Relaxed structures: Pna21 MgGeN2(010) on P21/c La2Si2O7(011)

3 cells of MgGeN2(010) on 1 of La2Si2O7(011), with [100] along [100]; the film is strained by +1.9% and −1.2% in the plane and +0.0% along its normal. The learned potential PET-MAD placed the film on the substrate, for up to three pairs of terminations. DFT then relaxed up to 6 Å on each side of the interface, with the rest of the substrate held and the rest of the film rigid, and the same atoms of each slab alone.

The interface (36 Ge, 24 La, 36 Mg, 72 N, 84 O and 24 Si atoms), relaxed in r2SCAN+rVV10:
276
Lattice="5.4243 0 0 -0.0936 15.7818 0 0 0 56" pbc="T T F"
La 4.159 8.813 7.534
La 4.361 2.788 7.739
O 2.598 10.458 7.751
O 1.254 2.454 7.967
O -0.059 10.707 8.11
O 0.51 7.665 8.193
O 4.003 0.796 8.352
La 3.93 12.674 8.743
Si 1.398 10.665 8.844
O 2.923 4.249 8.938
O 0.158 4.462 9.009
Si 1.486 3.535 9.142
O 3.037 7.548 9.058
O 5.3 14.545 9.418
Si 1.482 7.847 9.484
O 1.75 12.05 9.575
Si 4.056 15.571 9.6
O 2.789 14.564 9.733
O 1.398 9.43 9.913
La 4.201 5.778 10.385
O 1.453 2.929 10.685
O 0.997 6.945 10.717
O 4.534 12.316 10.83
O 4.272 0.711 10.948
La 1.281 13.653 11.324
O 3.96 10.018 11.904
Si 1.524 3.777 12.072
O 2.748 4.847 12.07
O 3.736 7.356 12.157
Si 4.138 11.605 12.217
O 0.158 4.639 12.351
Si 4.211 0.273 12.498
O -0.082 15.005 12.848
Si 3.972 8.756 12.894
O 2.79 12.223 12.883
O 2.753 15.262 12.925
La 1.401 6.818 13.049
O -0.044 11.924 13.213
O 1.871 2.879 13.363
O 4.497 1.539 13.454
O 5.337 8.669 13.789
O 2.748 8.839 13.997
La 4.075 3.812 14.188
La 1.358 0.878 14.347
La 4.066 13.662 14.621
La 1.349 10.728 14.78
O 2.677 5.701 14.972
O 0.087 5.87 15.179
O 0.927 13.001 15.514
O 3.553 11.661 15.606
O 0.044 2.616 15.755
La 4.023 7.722 15.92
O 2.578 15.059 16.044
O 2.634 2.317 16.086
Si 1.452 5.784 16.075
O -0.011 15.317 16.12
Si 1.214 14.267 16.469
O 5.299 9.881 16.576
Si 1.278 2.92 16.767
O 1.738 7.153 16.875
Si 3.943 10.743 16.87
O 2.71 9.691 16.98
O 1.448 4.509 17.076
La 4.108 0.986 17.56
O 1.217 13.835 18.032
O 0.888 2.108 18.103
O 4.537 7.585 18.146
O 4.113 11.64 18.217
La 1.317 8.707 18.688
O 3.976 5.184 19.172
O 2.715 0.002 19.268
O 3.686 2.54 19.374
Si 1.388 14.732 19.378
Si 4.147 6.773 19.481
O 0.031 15.594 19.672
Si 4.117 11.208 19.78
O 5.342 10.158 20.128
Si 3.973 3.909 20.174
O 2.79 7.377 20.163
O 2.753 10.415 20.205
La 1.401 1.971 20.329
O 5.38 7.077 20.493
O 1.778 13.814 20.643
O 4.404 12.474 20.734
O 5.337 3.823 21.069
O 2.748 3.993 21.277
La 3.982 14.747 21.468
La 1.264 11.813 21.627
La 4.066 8.816 21.901
La 1.349 5.881 22.06
O 2.677 0.854 22.252
O 0.087 1.024 22.459
O 0.927 8.154 22.794
O 3.553 6.814 22.886
O -0.049 13.551 23.035
La 4.023 2.875 23.2
Si 1.448 0.961 23.323
O 2.578 10.213 23.323
O 0.008 10.442 23.407
O 2.459 13.277 23.413
Si 1.229 9.406 23.773
O 5.287 5.058 23.907
O 1.67 2.401 23.997
Si 1.133 13.926 24.105
O 2.705 4.844 24.171
Si 3.921 5.918 24.169
O 1.369 15.528 24.368
La 4.051 11.969 24.789
O 1.198 8.922 25.375
O 0.555 13.358 25.484
O 4.4 2.735 25.576
O 3.973 6.76 25.569
La 1.31 3.885 25.818
O 2.429 11.101 26.186
O 3.182 13.722 26.331
Si 1.236 10.096 26.556
O 5.319 10.966 26.652
O 4.355 0.381 26.792
Si 3.846 1.979 26.881
O 2.244 2.001 27.023
O 0.131 5.346 27.133
Si 4.155 6.104 27.091
O 2.804 5.282 27.371
Si 3.735 14.73 27.405
La 1.383 12.74 27.571
La 1.461 7.266 27.817
O 1.577 9.508 28.043
O 4.348 7.372 28.108
O 4.666 2.474 28.205
O 4.968 14.115 28.279
La 0.821 0.741 28.439
O 2.502 15.014 28.475
Mg 4.087 2.842 30.047
Mg 4.109 7.974 29.992
N 2.315 12.474 29.99
N 2.265 1.863 30.145
N 2.15 7.189 30.105
Mg 4.197 13.395 30.082
N 4.13 4.811 30.444
N 4.114 9.98 30.364
Ge 2.502 10.756 30.358
N 4.384 15.433 30.476
Ge 2.81 0.25 30.613
Ge 2.513 5.538 30.564
N 1.411 10.089 31.687
N 1.421 4.782 31.794
Mg 1.462 8.02 31.835
Ge 5.053 10.634 31.806
Mg 1.532 13.167 31.797
N 1.555 15.265 31.81
Mg 1.56 2.716 31.862
Ge 5.087 5.397 31.901
N 4.965 7.256 31.933
N 4.983 12.517 31.908
Ge 5.322 0.161 31.995
N 5.07 2.018 31.989
N 4.386 4.63 33.44
N 4.386 9.891 33.392
N 4.413 15.12 33.437
Ge 4.342 2.76 33.524
Ge 4.291 8.02 33.489
Mg 2.433 10.593 33.508
Ge 4.297 13.242 33.488
Mg 2.583 0.064 33.588
N 2.568 2.183 33.648
Mg 2.463 5.362 33.562
N 2.503 7.474 33.619
N 2.509 12.709 33.633
N 5.276 2.193 35.048
N 5.235 7.458 35.026
N 5.22 12.703 35.032
Mg 5.215 0.077 35.182
Ge 1.629 2.738 35.168
Mg 5.183 5.338 35.182
Ge 1.598 7.998 35.168
Mg 5.152 10.599 35.182
Ge 1.567 13.259 35.168
N 1.703 4.604 35.288
N 1.671 9.865 35.288
N 1.64 15.126 35.288
N 2.359 1.98 36.698
N 2.328 7.241 36.698
N 2.297 12.501 36.698
Ge 2.436 0.113 36.822
Mg 4.287 2.716 36.815
Ge 2.404 5.374 36.822
Mg 4.255 7.976 36.815
Ge 2.373 10.634 36.822
Mg 4.224 13.237 36.815
N 4.179 4.834 36.945
N 4.148 10.095 36.945
N 4.117 15.355 36.945
N 1.467 4.834 38.346
N 1.436 10.094 38.346
N 1.405 15.355 38.346
Ge 5.148 0.114 38.468
Mg 1.574 2.715 38.473
Ge 5.117 5.375 38.468
Mg 1.542 7.975 38.473
Ge 5.085 10.635 38.468
Mg 1.511 13.236 38.473
N 5.071 1.981 38.59
N 5.04 7.242 38.59
N 5.009 12.502 38.59
N 4.415 4.605 40.001
N 4.384 9.866 40.001
N 4.353 15.126 40.001
Mg 2.503 0.078 40.107
Ge 4.34 2.738 40.121
Mg 2.472 5.338 40.107
Ge 4.309 7.998 40.121
Mg 2.441 10.599 40.107
Ge 4.278 13.259 40.121
N 2.56 2.192 40.234
N 2.529 7.453 40.234
N 2.498 12.714 40.234
N 5.273 2.192 41.648
N 5.242 7.453 41.648
N 5.211 12.713 41.648
Mg 5.215 0.077 41.777
Ge 1.629 2.738 41.763
Mg 5.183 5.338 41.777
Ge 1.598 7.998 41.763
Mg 5.152 10.599 41.777
Ge 1.567 13.259 41.763
N 1.703 4.604 41.883
N 1.671 9.865 41.883
N 1.64 15.126 41.883
N 2.359 1.98 43.293
N 2.328 7.241 43.293
N 2.297 12.501 43.293
Ge 2.436 0.113 43.416
Mg 4.287 2.716 43.41
Ge 2.404 5.374 43.416
Mg 4.255 7.976 43.41
Ge 2.373 10.634 43.416
Mg 4.224 13.237 43.41
N 4.179 4.834 43.539
N 4.148 10.095 43.539
N 4.117 15.355 43.539
N 1.472 4.834 44.942
N 1.441 10.095 44.942
N 1.409 15.356 44.942
Mg 1.562 2.715 45.033
Mg 1.531 7.975 45.033
Mg 1.5 13.236 45.033
Ge 5.147 0.119 45.059
Ge 5.115 5.38 45.059
Ge 5.084 10.64 45.059
N 5.051 1.988 45.18
N 5.02 7.248 45.18
N 4.989 12.509 45.18
N 4.402 4.616 46.599
N 4.37 9.877 46.599
N 4.339 15.137 46.599
Mg 2.51 0.103 46.74
Ge 4.325 2.752 46.718
Mg 2.479 5.364 46.74
Ge 4.294 8.012 46.718
Mg 2.448 10.624 46.74
Ge 4.262 13.273 46.718
N 2.562 2.179 46.835
N 2.531 7.44 46.835
N 2.5 12.701 46.835
Ge 1.457 2.972 48.065
Ge 1.426 8.233 48.065
Ge 1.395 13.493 48.065
N 5.271 2.167 48.203
N 5.24 7.428 48.203
N 5.209 12.689 48.203
Mg 5.3 0.15 48.325
Mg 5.269 5.411 48.325
Mg 5.238 10.671 48.325
N 1.688 4.641 48.476
N 1.657 9.901 48.476
N 1.626 15.162 48.476

The strained slab of Pna21 MgGeN2(010) alone (36 Ge, 36 Mg and 72 N atoms), relaxed in r2SCAN+rVV10:
144
Lattice="5.4243 0 0 -0.0936 15.7818 0 0 0 32" pbc="T T F"
N 2.36 2.014 6.806
N 2.329 7.274 6.806
N 2.297 12.535 6.806
Mg 4.202 2.786 6.957
Mg 4.171 8.047 6.957
Mg 4.14 13.307 6.957
N 4.181 4.801 7.098
N 4.15 10.061 7.098
N 4.119 15.322 7.098
Ge 2.594 0.342 7.209
Ge 2.562 5.602 7.209
Ge 2.531 10.863 7.209
Mg 1.561 2.738 8.538
N 1.464 4.815 8.456
Mg 1.53 7.999 8.538
N 1.433 10.076 8.456
Mg 1.499 13.259 8.538
N 1.402 15.336 8.456
Ge 5.157 0.133 8.578
Ge 5.126 5.394 8.578
Ge 5.095 10.654 8.578
N 5.066 2 8.694
N 5.034 7.261 8.694
N 5.003 12.521 8.694
N 4.411 4.629 10.121
N 4.38 9.889 10.121
N 4.349 15.15 10.121
Mg 2.503 0.093 10.248
Ge 4.334 2.757 10.229
Mg 2.472 5.353 10.248
Ge 4.303 8.018 10.229
Mg 2.44 10.614 10.248
Ge 4.272 13.278 10.229
N 2.552 2.208 10.346
N 2.521 7.469 10.347
N 2.49 12.729 10.346
N 5.268 2.204 11.755
N 5.237 7.464 11.756
N 5.205 12.725 11.755
Mg 5.206 0.09 11.89
Ge 1.621 2.75 11.876
Mg 5.175 5.351 11.89
Ge 1.59 8.011 11.876
Mg 5.144 10.611 11.89
Ge 1.559 13.271 11.876
N 1.694 4.617 11.996
N 1.663 9.878 11.996
N 1.632 15.138 11.996
N 2.351 1.993 13.406
N 2.32 7.253 13.406
N 2.289 12.514 13.406
Ge 2.427 0.126 13.53
Mg 4.278 2.728 13.523
Ge 2.396 5.386 13.53
Mg 4.247 7.989 13.523
Ge 2.365 10.647 13.53
Mg 4.216 13.249 13.523
N 4.171 4.846 13.653
N 4.14 10.107 13.653
N 4.109 15.368 13.653
N 1.459 4.846 15.053
N 1.428 10.107 15.053
N 1.397 15.367 15.053
Ge 5.14 0.127 15.176
Mg 1.565 2.727 15.181
Ge 5.109 5.387 15.176
Mg 1.534 7.988 15.181
Ge 5.077 10.648 15.176
Mg 1.503 13.249 15.181
N 5.063 1.994 15.298
N 5.032 7.254 15.298
N 5 12.515 15.298
N 4.407 4.618 16.709
N 4.376 9.878 16.709
N 4.344 15.139 16.709
Mg 2.495 0.09 16.815
Ge 4.332 2.75 16.829
Mg 2.464 5.351 16.815
Ge 4.301 8.011 16.829
Mg 2.432 10.612 16.815
Ge 4.27 13.271 16.829
N 2.552 2.205 16.942
N 2.521 7.466 16.942
N 2.49 12.726 16.942
N 5.265 2.205 18.356
N 5.234 7.465 18.356
N 5.202 12.726 18.356
Mg 5.206 0.09 18.485
Ge 1.621 2.75 18.471
Mg 5.175 5.351 18.485
Ge 1.59 8.011 18.471
Mg 5.144 10.611 18.485
Ge 1.559 13.271 18.471
N 1.694 4.617 18.591
N 1.663 9.878 18.591
N 1.632 15.138 18.591
N 2.351 1.993 20.001
N 2.32 7.253 20.001
N 2.289 12.514 20.001
Ge 2.427 0.126 20.124
Mg 4.278 2.728 20.118
Ge 2.396 5.386 20.124
Mg 4.247 7.989 20.118
Ge 2.365 10.647 20.124
Mg 4.216 13.249 20.118
N 4.171 4.846 20.247
N 4.14 10.107 20.247
N 4.109 15.368 20.247
Mg 1.554 2.727 21.741
N 1.464 4.847 21.65
Mg 1.522 7.988 21.741
N 1.432 10.108 21.65
Mg 1.491 13.248 21.741
N 1.401 15.368 21.65
Ge 5.138 0.132 21.767
Ge 5.107 5.392 21.767
Ge 5.076 10.653 21.767
N 5.043 2 21.888
N 5.012 7.261 21.888
N 4.98 12.521 21.888
N 4.393 4.629 23.307
N 4.362 9.889 23.307
N 4.331 15.15 23.307
Mg 2.502 0.116 23.448
Ge 4.317 2.764 23.426
Mg 2.471 5.377 23.448
Ge 4.285 8.025 23.426
Mg 2.44 10.637 23.448
Ge 4.254 13.286 23.426
N 2.554 2.192 23.543
N 2.523 7.453 23.543
N 2.492 12.713 23.543
Ge 1.449 2.985 24.773
Ge 1.418 8.245 24.773
Ge 1.386 13.506 24.773
N 5.263 2.18 24.911
N 5.232 7.441 24.911
N 5.201 12.701 24.911
Mg 5.292 0.163 25.033
Mg 5.261 5.423 25.033
Mg 5.23 10.684 25.033
N 1.68 4.653 25.184
N 1.649 9.914 25.184
N 1.617 15.175 25.184

The interface (36 Ge, 24 La, 36 Mg, 72 N, 84 O and 24 Si atoms), relaxed in r2SCAN+rVV10:
276
Lattice="5.4243 0 0 -0.0936 15.7818 0 0 0 53.76" pbc="T T F"
La 4.159 8.813 6.531
La 4.361 2.788 6.736
O 2.598 10.458 6.748
O 1.254 2.454 6.964
O -0.059 10.707 7.107
O 0.51 7.665 7.19
O 4.003 0.796 7.349
La 3.93 12.674 7.74
Si 1.398 10.665 7.841
O 2.923 4.249 7.935
O 0.158 4.462 8.007
Si 1.486 3.535 8.139
O 3.037 7.548 8.055
O 5.3 14.545 8.415
Si 1.482 7.847 8.481
O 1.75 12.05 8.572
Si 4.056 15.571 8.597
O 2.789 14.564 8.73
O 1.398 9.43 8.911
La 4.201 5.778 9.382
O 1.453 2.929 9.682
O 0.997 6.945 9.714
O 4.534 12.316 9.827
O 4.272 0.711 9.945
La 1.281 13.653 10.321
O 3.96 10.018 10.901
Si 1.524 3.777 11.069
O 2.748 4.847 11.067
O 3.736 7.356 11.154
Si 4.138 11.605 11.214
O 0.158 4.639 11.348
Si 4.211 0.273 11.495
O -0.082 15.005 11.845
Si 3.972 8.756 11.891
O 2.79 12.223 11.88
O 2.753 15.262 11.922
La 1.401 6.818 12.046
O -0.044 11.924 12.21
O 1.871 2.879 12.36
O 4.497 1.539 12.451
O 5.337 8.669 12.786
O 2.748 8.839 12.994
La 4.075 3.812 13.185
La 1.358 0.878 13.344
La 4.066 13.662 13.618
La 1.349 10.728 13.777
O 2.677 5.701 13.969
O 0.087 5.87 14.176
O 0.927 13.001 14.511
O 3.553 11.661 14.603
O 0.044 2.616 14.752
La 4.023 7.722 14.917
O 2.578 15.059 15.04
O 2.634 2.317 15.083
Si 1.452 5.784 15.072
O -0.011 15.317 15.117
Si 1.214 14.267 15.466
O 5.299 9.881 15.574
Si 1.278 2.92 15.764
O 1.738 7.153 15.872
Si 3.943 10.743 15.867
O 2.71 9.691 15.977
O 1.448 4.509 16.073
La 4.108 0.986 16.557
O 1.217 13.835 17.029
O 0.888 2.108 17.1
O 4.537 7.585 17.143
O 4.113 11.64 17.214
La 1.317 8.707 17.685
O 3.976 5.184 18.169
O 2.715 0.002 18.265
O 3.686 2.54 18.371
Si 1.388 14.732 18.375
Si 4.147 6.773 18.478
O 0.031 15.594 18.669
Si 4.117 11.208 18.777
O 5.342 10.158 19.125
Si 3.973 3.909 19.171
O 2.79 7.377 19.16
O 2.753 10.415 19.202
La 1.401 1.971 19.326
O 5.38 7.077 19.49
O 1.778 13.814 19.64
O 4.404 12.474 19.731
O 5.337 3.823 20.066
O 2.748 3.993 20.274
La 3.982 14.747 20.465
La 1.264 11.813 20.624
La 4.066 8.816 20.898
La 1.349 5.881 21.057
O 2.677 0.854 21.249
O 0.087 1.024 21.456
O 0.927 8.154 21.791
O 3.553 6.814 21.883
O 2.596 13.446 22.029
O -0.049 13.551 22.032
La 4.023 2.875 22.197
Si 1.444 0.945 22.317
O 2.578 10.213 22.321
O -0.021 10.434 22.391
O 5.239 5.002 22.84
Si 1.207 9.419 22.762
Si 1.294 13.907 22.904
O 1.62 2.384 23.015
O 2.621 4.898 23.104
Si 3.899 5.885 23.165
O 1.348 15.487 23.34
La 3.832 11.968 23.733
O 1.524 13.015 24.194
O 1.264 8.974 24.374
O 3.956 3.075 24.688
La 1.179 3.93 24.716
O 4.13 6.492 24.692
O 4.475 13.804 25.096
O 5.315 11.053 25.338
O 3.683 0.585 25.535
Si 1.204 10.165 25.551
O 2.516 11.069 25.583
O 0.504 2.009 25.928
Si 4.318 2.07 25.89
Si 4.005 14.888 26.149
O 2.42 5.159 26.221
Si 3.851 5.845 26.23
La 0.991 12.911 26.42
O 5.232 5.127 26.661
La 1.136 7.244 26.744
O 1.035 9.491 27.024
O 2.699 14.428 26.975
O 5.309 15.111 27.134
O 3.618 7.197 27.183
O 3.599 2.4 27.344
La 1.776 0.844 27.464
Mg 0.27 4.393 28.822
N 0.466 2.327 28.947
N 0.342 7.496 28.903
Mg 0.3 9.612 28.859
N 0.17 12.757 28.868
Ge 4.067 6.938 29.092
N 3.789 10.375 29.146
Mg 5.234 14.743 29.106
N 3.666 0.124 29.222
Ge 4.194 1.883 29.183
N 3.816 5.16 29.179
Ge 4.018 12.118 29.3
N 3.201 2.606 30.538
N 3.14 7.775 30.457
N 3.05 13.11 30.499
Mg 1.237 7.016 30.633
Ge 3.011 9.621 30.624
Mg 1.173 12.282 30.606
Mg 1.3 1.854 30.701
Ge 3.061 4.457 30.66
N 1.262 4.931 30.744
N 1.239 10.184 30.726
Ge 2.882 15.01 30.66
N 1.086 15.457 30.714
N 3.982 4.969 32.214
N 3.938 10.194 32.162
N 3.857 15.474 32.189
Mg 3.941 1.827 32.318
Ge 0.333 4.42 32.276
Mg 3.901 7.066 32.297
Ge 0.303 9.655 32.261
Mg 3.842 12.312 32.322
Ge 0.215 14.916 32.288
N 0.435 2.543 32.431
N 0.413 7.791 32.402
N 0.352 13.046 32.399
N 1.047 5.167 33.824
N 1.007 10.427 33.806
N 0.964 15.679 33.803
Ge 1.138 1.773 33.945
Mg 2.976 4.433 33.932
Ge 1.107 7.033 33.945
Mg 2.944 9.693 33.932
Ge 1.076 12.294 33.945
Mg 2.913 14.954 33.932
N 2.918 2.318 34.059
N 2.887 7.578 34.059
N 2.856 12.839 34.059
N 0.205 2.318 35.472
N 0.174 7.579 35.472
N 0.143 12.839 35.472
Ge 3.849 1.773 35.587
Mg 0.264 4.433 35.602
Ge 3.818 7.033 35.587
Mg 0.233 9.693 35.602
Ge 3.787 12.294 35.587
Mg 0.202 14.954 35.602
N 3.745 5.167 35.708
N 3.714 10.427 35.708
N 3.682 15.688 35.708
N 3.119 2.53 37.117
N 3.088 7.791 37.117
N 3.057 13.051 37.117
Mg 1.192 1.795 37.234
Ge 3.043 4.397 37.241
Mg 1.161 7.055 37.234
Ge 3.012 9.658 37.241
Mg 1.13 12.316 37.234
Ge 2.981 14.919 37.241
N 1.268 4.937 37.364
N 1.237 10.198 37.364
N 1.206 15.458 37.364
N 3.98 4.937 38.765
N 3.949 10.198 38.765
N 3.918 15.459 38.765
Mg 3.905 1.795 38.893
Ge 0.331 4.396 38.887
Mg 3.874 7.056 38.893
Ge 0.299 9.657 38.887
Mg 3.843 12.317 38.893
Ge 0.268 14.917 38.887
N 0.408 2.529 39.009
N 0.376 7.79 39.009
N 0.345 13.05 39.009
N 1.032 5.166 40.421
N 1.001 10.427 40.421
N 0.97 15.687 40.421
Ge 1.138 1.773 40.54
Mg 2.976 4.433 40.526
Ge 1.107 7.033 40.54
Mg 2.944 9.693 40.526
Ge 1.076 12.294 40.54
Mg 2.913 14.954 40.526
N 2.918 2.318 40.654
N 2.887 7.578 40.654
N 2.856 12.839 40.654
N 0.205 2.318 42.067
N 0.174 7.579 42.067
N 0.143 12.839 42.067
Ge 3.849 1.773 42.182
Mg 0.264 4.433 42.196
Ge 3.818 7.033 42.182
Mg 0.233 9.693 42.196
Ge 3.787 12.294 42.182
Mg 0.202 14.954 42.196
N 3.745 5.167 42.302
N 3.714 10.427 42.302
N 3.682 15.688 42.302
N 3.134 2.531 43.715
N 3.103 7.791 43.715
N 3.071 13.052 43.715
Mg 1.2 1.803 43.788
Ge 3.04 4.397 43.833
Mg 1.169 7.063 43.788
Ge 3.009 9.658 43.833
Mg 1.138 12.324 43.788
Ge 2.978 14.918 43.833
N 1.261 4.95 43.951
N 1.23 10.21 43.951
N 1.199 15.471 43.951
N 3.969 4.941 45.367
N 3.938 10.201 45.367
N 3.906 15.462 45.367
Mg 3.938 1.791 45.532
Ge 0.319 4.422 45.479
Mg 3.907 7.052 45.532
Ge 0.288 9.682 45.479
Mg 3.876 12.312 45.532
Ge 0.257 14.943 45.479
N 0.389 2.554 45.585
N 0.358 7.814 45.585
N 0.327 13.075 45.585
Ge 1.408 1.692 46.827
Ge 1.377 6.953 46.827
Ge 1.346 12.214 46.827
N 1.077 5.19 46.975
N 1.046 10.451 46.975
N 1.015 15.711 46.975
Mg 2.937 4.347 47.093
Mg 2.906 9.607 47.093
Mg 2.875 14.868 47.093
N 2.958 2.347 47.262
N 2.927 7.607 47.262
N 2.896 12.868 47.262

The strained slab of Pna21 MgGeN2(010) alone (36 Ge, 36 Mg and 72 N atoms), relaxed in r2SCAN+rVV10:
144
Lattice="5.4243 0 0 -0.0936 15.7818 0 0 0 32" pbc="T T F"
N 0.255 2.361 6.795
N 0.224 7.622 6.795
N 0.192 12.882 6.795
Mg 0.239 4.366 6.955
Mg 0.208 9.627 6.955
Mg 0.176 14.888 6.955
N 3.801 5.201 7.092
N 3.769 10.461 7.093
N 3.738 15.722 7.092
Ge 4.124 1.706 7.225
Ge 4.093 6.967 7.225
Ge 4.061 12.228 7.225
Mg 1.225 1.803 8.523
N 3.103 2.561 8.478
Mg 1.193 7.063 8.523
N 3.072 7.822 8.478
Mg 1.162 12.324 8.523
N 3.04 13.082 8.478
Ge 3.036 4.431 8.581
Ge 3.005 9.691 8.581
Ge 2.973 14.952 8.581
N 1.259 4.958 8.692
N 1.228 10.218 8.692
N 1.196 15.479 8.692
N 3.972 4.96 10.118
N 3.94 10.221 10.118
N 3.909 15.481 10.118
Ge 0.327 4.408 10.224
Ge 0.296 9.669 10.224
Ge 0.265 14.929 10.224
Mg 3.914 1.812 10.266
N 0.424 2.538 10.344
Mg 3.882 7.073 10.266
N 0.393 7.798 10.344
Mg 3.851 12.333 10.266
N 0.362 13.059 10.344
N 1.041 5.174 11.757
N 1.01 10.434 11.757
N 0.979 15.695 11.757
Ge 1.138 1.784 11.883
Mg 2.975 4.444 11.869
Ge 1.107 7.045 11.883
Mg 2.944 9.704 11.869
Ge 1.076 12.305 11.883
Mg 2.913 14.965 11.869
N 2.918 2.329 11.996
N 2.887 7.59 11.996
N 2.856 12.85 11.996
N 0.205 2.329 13.409
N 0.174 7.59 13.409
N 0.143 12.851 13.409
Ge 3.849 1.784 13.525
Mg 0.264 4.444 13.539
Ge 3.818 7.045 13.525
Mg 0.233 9.705 13.539
Ge 3.787 12.305 13.525
Mg 0.201 14.965 13.539
N 3.745 5.178 13.645
N 3.713 10.438 13.645
N 3.682 15.699 13.645
N 3.119 2.541 15.055
N 3.088 7.802 15.055
N 3.057 13.062 15.055
Mg 1.192 1.806 15.172
Ge 3.043 4.409 15.178
Mg 1.161 7.067 15.172
Ge 3.012 9.669 15.178
Mg 1.13 12.327 15.172
Ge 2.981 14.93 15.178
N 1.268 4.948 15.301
N 1.237 10.209 15.301
N 1.206 15.469 15.301
N 3.98 4.949 16.702
N 3.949 10.209 16.702
N 3.918 15.47 16.702
Mg 3.905 1.807 16.83
Ge 0.331 4.407 16.825
Mg 3.874 7.067 16.83
Ge 0.299 9.668 16.825
Mg 3.842 12.328 16.83
Ge 0.268 14.929 16.825
N 0.407 2.54 16.946
N 0.376 7.801 16.946
N 0.345 13.062 16.946
N 1.032 5.177 18.358
N 1.001 10.438 18.358
N 0.97 15.698 18.358
Ge 1.138 1.784 18.477
Mg 2.975 4.444 18.464
Ge 1.107 7.045 18.477
Mg 2.944 9.704 18.464
Ge 1.076 12.305 18.477
Mg 2.913 14.965 18.464
N 2.918 2.329 18.591
N 2.887 7.59 18.591
N 2.856 12.85 18.591
N 0.205 2.329 20.004
N 0.174 7.59 20.004
N 0.143 12.851 20.004
Ge 3.849 1.784 20.119
Mg 0.264 4.444 20.133
Ge 3.818 7.045 20.119
Mg 0.233 9.705 20.133
Ge 3.787 12.305 20.119
Mg 0.201 14.965 20.133
N 3.745 5.178 20.239
N 3.713 10.438 20.239
N 3.682 15.699 20.239
Mg 1.2 1.814 21.725
N 3.134 2.542 21.652
Mg 1.169 7.075 21.725
N 3.102 7.803 21.652
Mg 1.138 12.335 21.725
N 3.071 13.063 21.652
Ge 3.04 4.409 21.771
Ge 3.009 9.669 21.771
Ge 2.977 14.93 21.771
N 1.261 4.961 21.888
N 1.23 10.222 21.888
N 1.199 15.482 21.888
N 3.969 4.952 23.304
N 3.938 10.213 23.304
N 3.906 15.473 23.304
Ge 0.319 4.433 23.416
Ge 0.288 9.694 23.416
Ge 0.257 14.954 23.416
Mg 3.938 1.802 23.469
N 0.389 2.565 23.522
Mg 3.907 7.063 23.469
N 0.358 7.826 23.522
Mg 3.876 12.323 23.469
N 0.327 13.086 23.522
Ge 1.408 1.704 24.764
Ge 1.377 6.964 24.764
Ge 1.346 12.225 24.764
N 1.077 5.202 24.913
N 1.046 10.462 24.913
N 1.014 15.723 24.913
Mg 2.937 4.358 25.03
Mg 2.906 9.618 25.03
Mg 2.875 14.879 25.03
N 2.958 2.358 25.199
N 2.927 7.619 25.199
N 2.896 12.879 25.199
